Relaxed crystal structures

ErNb2Fe9 (R-3m), relaxed in r2SCAN:
{"group": "R-3m", "cell": {"a": 4.936, "c": 23.707}, "sites": [["Er", "3a", 0, 0, 0], ["Nb", "6c", 0, 0, 0.1439], ["Fe", "3b", 0, 0, 0.5], ["Fe", "6c", 0, 0, 0.3331], ["Fe", "18h", 0.1655, 0.8345, 0.2479]]}

ThZr2Fe9 (R-3m), relaxed in r2SCAN:
{"group": "R-3m", "cell": {"a": 5.061, "c": 24.353}, "sites": [["Th", "3a", 0, 0, 0], ["Zr", "6c", 0, 0, 0.1433], ["Fe", "3b", 0, 0, 0.5], ["Fe", "6c", 0, 0, 0.3327], ["Fe", "18h", 0.1663, 0.8337, 0.2485]]}

ErZr2Fe9 (R-3m), relaxed in r2SCAN:
{"group": "R-3m", "cell": {"a": 5.024, "c": 24.032}, "sites": [["Er", "3a", 0, 0, 0], ["Zr", "6c", 0, 0, 0.1425], ["Fe", "3b", 0, 0, 0.5], ["Fe", "6c", 0, 0, 0.3329], ["Fe", "18h", 0.166, 0.834, 0.2499]]}

TaNb2Be9 (R-3m), relaxed in r2SCAN:
{"group": "R-3m", "cell": {"a": 4.554, "c": 20.951}, "sites": [["Ta", "3a", 0, 0, 0], ["Nb", "6c", 0, 0, 0.1401], ["Be", "3b", 0, 0, 0.5], ["Be", "6c", 0, 0, 0.3344], ["Be", "18h", 0.1639, 0.8361, 0.2525]]}

HoSc2Fe9 (R-3m), relaxed in r2SCAN:
{"group": "R-3m", "cell": {"a": 5.034, "c": 23.949}, "sites": [["Ho", "3a", 0, 0, 0], ["Sc", "6c", 0, 0, 0.1437], ["Fe", "3b", 0, 0, 0.5], ["Fe", "6c", 0, 0, 0.3329], ["Fe", "18h", 0.1665, 0.8335, 0.2502]]}

ErLu2Fe9 (R-3m), relaxed in r2SCAN:
{"group": "R-3m", "cell": {"a": 5.11, "c": 24.085}, "sites": [["Er", "3a", 0, 0, 0], ["Lu", "6c", 0, 0, 0.1427], ["Fe", "3b", 0, 0, 0.5], ["Fe", "6c", 0, 0, 0.3329], ["Fe", "18h", 0.1669, 0.8331, 0.2518]]}

ErTi2Fe9 (R-3m), relaxed in r2SCAN:
{"group": "R-3m", "cell": {"a": 4.92, "c": 23.685}, "sites": [["Er", "3a", 0, 0, 0], ["Ti", "6c", 0, 0, 0.1446], ["Fe", "3b", 0, 0, 0.5], ["Fe", "6c", 0, 0, 0.3331], ["Fe", "18h", 0.1653, 0.8347, 0.2477]]}

ThSc2Fe9 (R-3m), relaxed in r2SCAN:
{"group": "R-3m", "cell": {"a": 5.034, "c": 24.351}, "sites": [["Th", "3a", 0, 0, 0], ["Sc", "6c", 0, 0, 0.1441], ["Fe", "3b", 0, 0, 0.5], ["Fe", "6c", 0, 0, 0.333], ["Fe", "18h", 0.1664, 0.8336, 0.2482]]}
